Relaxed structures from a DFT study of B on In's site at the P core of the Lomer edge dislocation in InP (F-43m)

They can include metastable forms and reference structures, such as a clean host or a free molecule. Learned potentials proposed many of the starting structures, and made any amorphous part.

The defect in the perfect supercell (BIn287P288, charge +2), relaxed in r2SCAN:
576
Lattice="21.7031 -20.4618 0 21.7031 20.4618 0 0 0 16.707" pbc="T T T"
P 21.704 -17.904 -0.001
P 16.883 -14.506 -0.001
In 19.293 -13.646 -0.001
P 12.059 -11.09 0
P 19.299 -11.085 0
In 14.471 -10.235 0.001
In 21.711 -10.229 -0.001
P 14.471 -7.675 0
P 21.72 -7.669 0
In 9.641 -6.825 0.001
In 16.884 -6.821 0.002
In 24.135 -6.82 -0.001
P 9.642 -4.265 0
P 16.881 -4.26 0.001
P 24.12 -4.26 0.001
P 38.573 -4.265 0.001
In 4.817 -3.412 0.001
In 12.054 -3.411 0
In 19.291 -3.405 0.002
In 26.532 -3.41 0.001
P 4.82 -0.851 -0.001
P 12.055 -0.851 -0.001
P 26.528 -0.851 0.003
P 40.987 -0.858 0
P 19.288 -0.844 0.003
In 7.231 0.003 -0.001
In 14.466 0.004 0.001
In 21.702 0.004 0.004
In 28.94 -0.005 0.002
P 7.235 2.564 -0.001
P 14.466 2.564 0
P 21.7 2.564 0.003
P 28.94 2.554 0.002
In 16.874 3.425 0.004
In 24.113 3.411 0.004
In 31.357 3.39 0.001
P 9.649 5.981 -0.001
P 16.872 5.987 0.002
P 24.111 5.971 0.004
P 31.353 5.952 0.001
In 19.287 6.827 0.002
In 26.524 6.818 0.003
In 33.763 6.811 0.001
P 12.057 9.392 0.002
P 19.283 9.385 0.004
P 26.521 9.378 0.003
In 21.694 10.231 0.002
In 28.935 10.224 0.003
P 21.684 12.79 0.002
P 28.93 12.785 0.002
In 24.098 13.64 0.003
P 24.108 16.199 0
In 34.962 -6.817 1.955
P 15.625 9.462 2.027
P 17.991 12.808 2.026
In 20.5 -17.05 2.088
P 20.505 -14.49 2.087
P 27.733 -14.492 2.088
In 15.677 -13.649 2.087
In 22.917 -13.636 2.086
P 15.68 -11.088 2.087
P 22.925 -11.076 2.085
P 30.146 -11.081 2.088
In 18.091 -10.232 2.089
In 25.339 -10.224 2.083
P 10.849 -7.676 2.09
P 18.095 -7.671 2.089
P 25.369 -7.665 2.076
P 32.564 -7.676 2.084
In 13.262 -6.823 2.09
In 20.508 -6.817 2.089
In 27.796 -6.822 2.059
P 6.023 -4.265 2.089
P 13.262 -4.263 2.088
P 20.5 -4.256 2.091
P 27.746 -4.264 2.084
P 34.974 -4.269 2.084
In 8.435 -3.412 2.088
In 15.673 -3.408 2.091
In 22.913 -3.408 2.091
In 30.157 -3.419 2.086
In 37.378 -3.411 2.091
P 1.198 -0.855 2.086
P 8.437 -0.851 2.087
P 30.153 -0.862 2.084
P 37.379 -0.854 2.089
P 15.672 -0.848 2.09
P 22.909 -0.848 2.092
In 32.58 -0.059 2.06
In 3.61 -0.002 2.087
In 10.848 0.004 2.087
In 18.082 0.01 2.093
In 25.322 0 2.093
In 39.788 -0.001 2.09
P 32.568 2.512 2.077
P 3.615 2.558 2.086
P 10.85 2.565 2.085
P 18.079 2.572 2.092
P 25.32 2.56 2.093
P 39.792 2.557 2.088
In 6.026 3.411 2.088
In 13.26 3.422 2.087
In 20.493 3.417 2.093
In 27.733 3.407 2.092
In 34.969 3.392 2.084
P 13.258 5.983 2.086
P 20.49 5.976 2.093
P 27.731 5.966 2.092
P 34.971 5.954 2.086
In 8.44 6.823 2.09
In 22.903 6.823 2.093
In 30.147 6.809 2.09
In 15.65 6.885 2.063
P 22.899 9.382 2.093
P 30.143 9.37 2.091
In 10.851 10.232 2.092
In 25.312 10.229 2.092
In 32.555 10.225 2.09
In 18.054 10.252 2.076
P 25.305 12.789 2.092
In 20.427 13.641 2.063
In 27.721 13.636 2.092
P 20.482 16.198 2.086
In 22.896 17.047 2.087
P 14.437 12.811 4.112
P 21.704 -17.903 4.176
In 24.115 -17.051 4.176
P 16.887 -14.493 4.177
P 24.117 -14.492 4.176
In 19.298 -13.639 4.176
In 26.528 -13.64 4.177
P 12.061 -11.09 4.176
P 19.302 -11.079 4.176
P 26.532 -11.081 4.177
In 14.473 -10.235 4.177
In 21.715 -10.227 4.174
In 28.943 -10.231 4.177
P 14.474 -7.674 4.177
P 21.726 -7.667 4.173
P 28.954 -7.673 4.176
In 9.638 -6.826 4.179
In 16.888 -6.82 4.18
In 24.145 -6.821 4.167
In 31.364 -6.821 4.176
P 9.641 -4.265 4.177
P 16.882 -4.259 4.179
P 24.125 -4.261 4.176
P 31.356 -4.265 4.178
P 38.58 -4.262 4.178
In 4.812 -3.416 4.176
In 12.053 -3.411 4.177
In 19.293 -3.403 4.181
In 26.537 -3.415 4.176
In 33.767 -3.423 4.176
P 4.817 -0.855 4.175
P 26.535 -0.855 4.177
P 33.769 -0.866 4.176
P 40.994 -0.851 4.178
P 12.054 -0.849 4.175
P 19.289 -0.841 4.182
In -0.002 0 4.176
In 7.228 -0.003 4.176
In 14.465 0.007 4.177
In 21.703 0.005 4.182
In 28.948 -0.007 4.176
In 36.176 -0.004 4.178
P 7.231 2.557 4.176
P 14.463 2.568 4.176
P 21.699 2.566 4.182
P 28.944 2.552 4.176
P 36.177 2.555 4.177
In 9.642 3.41 4.176
In 16.867 3.445 4.171
In 24.113 3.412 4.183
In 31.363 3.383 4.168
In 38.587 3.409 4.177
P 31.357 5.947 4.174
P 9.643 5.969 4.177
P 16.854 6.012 4.159
P 24.109 5.972 4.183
In 12.051 6.825 4.178
In 19.274 6.838 4.174
In 26.523 6.818 4.182
In 33.765 6.81 4.175
P 12.054 9.382 4.179
P 19.263 9.398 4.167
P 26.518 9.378 4.182
In 21.679 10.238 4.174
In 28.934 10.221 4.181
In 14.458 10.255 4.163
P 21.652 12.798 4.159
P 28.926 12.783 4.181
In 16.852 13.641 4.162
In 24.076 13.638 4.171
P 24.102 16.197 4.175
In 19.285 17.053 4.178
In 20.5 -17.05 6.266
P 20.502 -14.491 6.266
P 27.731 -14.494 6.265
In 15.68 -13.642 6.267
In 22.913 -13.639 6.265
P 15.683 -11.082 6.266
P 22.916 -11.08 6.265
P 30.144 -11.084 6.266
In 18.095 -10.229 6.267
In 25.327 -10.23 6.266
P 10.85 -7.678 6.265
P 18.103 -7.669 6.266
P 25.335 -7.671 6.267
P 32.561 -7.675 6.267
In 13.263 -6.823 6.265
In 20.519 -6.818 6.267
In 27.746 -6.822 6.267
In 34.97 -6.824 6.269
P 6.018 -4.268 6.265
P 13.262 -4.262 6.264
P 20.504 -4.257 6.266
P 27.74 -4.264 6.268
P 34.972 -4.267 6.268
In 8.431 -3.416 6.265
In 15.673 -3.406 6.266
In 22.918 -3.411 6.268
In 30.151 -3.414 6.268
In 37.38 -3.409 6.266
P 1.203 -0.852 6.265
P 8.434 -0.855 6.265
P 22.915 -0.85 6.267
P 30.151 -0.856 6.268
P 37.381 -0.852 6.267
P 15.671 -0.844 6.266
In 3.614 -0.002 6.265
In 10.846 -0.001 6.265
In 18.078 0.024 6.267
In 25.329 -0.004 6.268
In 32.564 -0.012 6.268
In 39.79 0.002 6.266
P 32.564 2.547 6.267
P 3.616 2.557 6.264
P 10.847 2.559 6.265
P 18.07 2.589 6.266
P 25.325 2.556 6.268
P 39.792 2.56 6.266
In 6.027 3.409 6.266
In 13.257 3.416 6.266
In 20.487 3.425 6.267
In 27.739 3.404 6.268
In 34.972 3.405 6.267
P 13.257 5.974 6.266
P 20.479 5.986 6.266
P 27.734 5.963 6.267
P 34.973 5.965 6.266
In 8.438 6.819 6.266
In 15.661 6.845 6.266
In 22.895 6.829 6.268
In 30.152 6.8 6.268
P 15.651 9.407 6.265
P 22.885 9.389 6.267
P 30.145 9.364 6.266
In 10.85 10.229 6.268
In 18.067 10.242 6.266
In 25.302 10.231 6.267
In 32.556 10.222 6.266
P 18.051 12.8 6.266
P 25.284 12.791 6.266
In 20.467 13.642 6.267
In 27.706 13.634 6.266
P 20.489 16.201 6.266
In 22.9 17.05 6.266
P 21.704 -17.903 8.354
In 24.115 -17.051 8.354
P 16.887 -14.493 8.355
P 24.117 -14.491 8.354
In 19.298 -13.639 8.356
In 26.528 -13.64 8.355
P 12.061 -11.091 8.355
P 19.302 -11.079 8.356
P 26.532 -11.081 8.355
In 14.473 -10.235 8.355
In 21.715 -10.227 8.357
In 28.943 -10.232 8.356
P 14.474 -7.674 8.353
P 21.727 -7.667 8.36
P 28.953 -7.673 8.358
In 9.638 -6.826 8.352
In 16.888 -6.82 8.354
In 24.145 -6.821 8.368
In 31.362 -6.821 8.358
P 9.641 -4.265 8.353
P 16.882 -4.259 8.353
P 24.125 -4.261 8.358
P 31.356 -4.265 8.357
P 38.58 -4.262 8.354
In 4.813 -3.416 8.355
In 12.053 -3.411 8.353
In 19.293 -3.402 8.353
In 26.538 -3.416 8.361
In 33.767 -3.422 8.359
P 4.817 -0.855 8.354
P 26.535 -0.855 8.358
P 33.769 -0.865 8.359
P 40.994 -0.851 8.354
P 12.054 -0.85 8.354
P 19.288 -0.84 8.351
In -0.002 0 8.354
In 7.228 -0.003 8.355
In 14.465 0.007 8.355
In 21.703 0.005 8.353
In 28.948 -0.007 8.361
In 36.177 -0.004 8.356
P 7.231 2.557 8.354
P 14.463 2.568 8.355
P 21.699 2.566 8.351
P 28.944 2.552 8.358
P 36.177 2.555 8.356
In 9.642 3.41 8.354
In 16.867 3.444 8.362
In 24.113 3.412 8.353
In 31.363 3.383 8.368
In 38.587 3.41 8.356
P 31.357 5.947 8.36
P 9.643 5.969 8.354
P 16.854 6.011 8.373
P 24.109 5.972 8.352
In 12.051 6.825 8.355
In 19.274 6.838 8.36
In 26.523 6.818 8.354
In 33.765 6.81 8.358
P 12.055 9.382 8.355
P 19.263 9.398 8.365
P 26.518 9.378 8.351
In 21.68 10.239 8.36
In 28.934 10.222 8.353
In 14.459 10.255 8.37
P 14.438 12.811 8.422
P 21.653 12.798 8.373
P 28.926 12.783 8.35
In 16.853 13.64 8.37
In 24.076 13.638 8.362
P 24.102 16.198 8.355
In 19.285 17.053 8.355
In 20.5 -17.05 10.443
P 20.505 -14.49 10.444
P 27.733 -14.492 10.443
In 15.677 -13.649 10.446
In 22.917 -13.636 10.444
P 15.68 -11.088 10.444
P 22.925 -11.076 10.445
P 30.145 -11.081 10.444
In 18.091 -10.232 10.445
In 25.339 -10.224 10.449
P 10.849 -7.677 10.44
P 18.095 -7.672 10.444
P 32.563 -7.677 10.448
In 13.262 -6.823 10.441
In 20.508 -6.817 10.444
P 6.023 -4.265 10.442
P 13.262 -4.263 10.441
P 20.499 -4.256 10.442
P 34.975 -4.267 10.448
In 8.435 -3.412 10.442
In 15.673 -3.408 10.442
In 22.912 -3.408 10.444
In 30.156 -3.418 10.449
In 37.379 -3.41 10.441
P 1.198 -0.855 10.444
P 8.437 -0.851 10.443
P 37.379 -0.854 10.445
P 15.672 -0.848 10.441
P 22.909 -0.848 10.442
In 3.61 -0.002 10.443
In 10.848 0.004 10.443
In 18.082 0.01 10.441
In 25.322 0 10.443
In 39.788 -0.001 10.443
P 3.615 2.558 10.443
P 10.85 2.565 10.444
P 18.079 2.572 10.44
P 25.32 2.56 10.442
P 39.792 2.558 10.444
In 6.026 3.411 10.443
In 13.26 3.422 10.444
In 20.493 3.417 10.442
In 27.733 3.407 10.445
P 13.258 5.983 10.445
P 20.489 5.977 10.441
P 27.731 5.966 10.442
P 34.971 5.953 10.446
In 8.44 6.823 10.442
In 22.903 6.823 10.442
In 30.146 6.809 10.444
P 22.899 9.383 10.441
P 30.143 9.37 10.442
In 10.851 10.23 10.442
In 25.312 10.229 10.442
In 32.555 10.225 10.442
P 25.305 12.789 10.441
In 27.721 13.636 10.441
P 20.482 16.198 10.446
In 22.896 17.047 10.445
P 25.37 -7.665 10.458
In 27.797 -6.822 10.477
P 27.746 -4.265 10.451
P 30.153 -0.862 10.451
In 32.58 -0.06 10.478
P 32.568 2.512 10.458
In 34.969 3.392 10.45
In 15.65 6.885 10.469
P 15.625 9.46 10.504
In 18.055 10.251 10.456
P 17.992 12.808 10.505
In 20.427 13.64 10.47
In 34.959 -6.815 10.578
P 21.704 -17.903 12.532
In 24.116 -17.047 12.532
P 16.883 -14.506 12.533
P 24.126 -14.487 12.532
In 19.293 -13.646 12.533
In 26.538 -13.63 12.535
P 12.059 -11.09 12.53
P 19.299 -11.085 12.532
P 26.554 -11.07 12.536
In 14.471 -10.235 12.531
In 21.711 -10.229 12.532
In 28.968 -10.213 12.543
P 14.471 -7.675 12.53
P 21.72 -7.669 12.532
In 9.641 -6.825 12.53
In 16.884 -6.821 12.532
In 24.135 -6.82 12.534
P 9.642 -4.265 12.53
P 16.881 -4.26 12.531
P 24.12 -4.26 12.532
P 31.358 -4.267 12.541
P 38.574 -4.265 12.53
In 4.817 -3.412 12.531
In 12.054 -3.411 12.53
In 19.291 -3.405 12.531
In 26.531 -3.41 12.535
P 4.82 -0.851 12.53
P 12.055 -0.851 12.53
P 26.527 -0.851 12.533
P 40.987 -0.857 12.532
P 19.288 -0.844 12.53
In 7.231 0.003 12.532
In 14.466 0.004 12.531
In 21.701 0.004 12.531
In 28.94 -0.005 12.535
In 36.167 -0.035 12.543
In 43.399 -0.001 12.534
P 36.173 2.528 12.537
P 7.234 2.564 12.531
P 14.466 2.564 12.53
P 21.7 2.564 12.531
P 28.94 2.554 12.533
In 9.644 3.42 12.533
In 16.873 3.425 12.53
In 24.113 3.411 12.532
In 31.357 3.39 12.535
In 38.58 3.394 12.536
P 9.648 5.981 12.531
P 16.872 5.987 12.531
P 24.111 5.971 12.53
P 31.353 5.952 12.532
In 12.057 6.832 12.535
In 19.286 6.827 12.532
In 26.524 6.818 12.532
In 33.763 6.811 12.532
P 12.057 9.391 12.531
P 19.282 9.385 12.528
P 26.521 9.378 12.53
In 21.694 10.231 12.532
In 28.935 10.224 12.531
P 21.683 12.791 12.531
P 28.93 12.785 12.53
In 24.098 13.64 12.53
P 24.108 16.199 12.531
In 19.282 17.048 12.536
P 29.048 -7.657 12.568
In 31.493 -6.815 12.598
In 33.804 -3.547 12.598
P 33.785 -0.959 12.568
In 14.418 10.352 12.613
In 16.749 13.649 12.614
P 14.248 12.946 12.905
In 20.482 -17.071 14.619
P 20.497 -14.506 14.619
P 27.765 -14.46 14.619
In 15.676 -13.649 14.62
In 22.909 -13.644 14.619
P 15.679 -11.088 14.619
P 22.92 -11.083 14.619
P 30.229 -11.006 14.62
In 18.09 -10.232 14.62
In 25.333 -10.228 14.62
In 32.656 -10.112 14.62
P 10.849 -7.677 14.618
P 18.094 -7.672 14.62
P 25.352 -7.668 14.62
P 33 -7.516 14.62
In 13.262 -6.823 14.619
In 20.507 -6.818 14.62
In 27.77 -6.822 14.621
B 34.967 -6.822 14.619
P 34.969 -4.733 14.619
P 6.024 -4.265 14.619
P 13.261 -4.263 14.618
P 20.499 -4.257 14.62
P 27.737 -4.263 14.621
In 37.3 -3.545 14.618
In 8.435 -3.412 14.619
In 15.673 -3.409 14.62
In 22.912 -3.408 14.621
In 30.147 -3.413 14.623
P 37.337 -0.957 14.62
P 8.437 -0.852 14.618
P 30.147 -0.856 14.621
P 1.206 -0.847 14.619
P 15.672 -0.848 14.619
P 22.908 -0.848 14.62
In 39.748 -0.054 14.62
In 3.619 0.009 14.619
In 10.848 0.002 14.618
In 18.082 0.01 14.621
In 25.32 0.001 14.622
In 32.571 -0.037 14.622
P 32.563 2.526 14.621
P 39.774 2.517 14.62
P 3.628 2.571 14.618
P 10.849 2.562 14.618
P 18.079 2.571 14.62
P 25.319 2.56 14.621
In 6.04 3.435 14.619
In 13.26 3.415 14.619
In 20.493 3.415 14.621
In 27.733 3.407 14.622
In 34.968 3.394 14.62
P 13.261 5.975 14.619
P 20.492 5.974 14.62
P 27.731 5.966 14.62
P 34.969 5.955 14.62
In 15.667 6.834 14.62
In 22.905 6.821 14.621
In 30.146 6.809 14.621
In 8.477 6.88 14.619
P 15.671 9.393 14.619
P 22.902 9.381 14.62
P 30.143 9.37 14.62
In 18.082 10.233 14.62
In 25.315 10.23 14.621
In 32.554 10.225 14.62
P 18.073 12.789 14.619
P 25.306 12.79 14.62
In 20.483 13.644 14.621
In 27.722 13.637 14.62
P 20.493 16.201 14.62
In 22.905 17.054 14.619
P 14.248 12.946 16.33
In 31.49 -6.816 16.642
In 33.805 -3.544 16.641
In 14.418 10.351 16.625
In 16.75 13.649 16.624
In 24.116 -17.047 16.705
P 24.126 -14.487 16.705
In 26.538 -13.63 16.704
P 26.554 -11.07 16.703
In 28.968 -10.214 16.698
P 29.045 -7.657 16.674
P 31.36 -4.268 16.701
P 33.784 -0.957 16.675
In 36.168 -0.034 16.698
In 43.398 -0.001 16.705
P 36.173 2.529 16.703
In 9.644 3.42 16.705
In 38.58 3.394 16.705
In 12.057 6.833 16.704
In 19.281 17.047 16.704
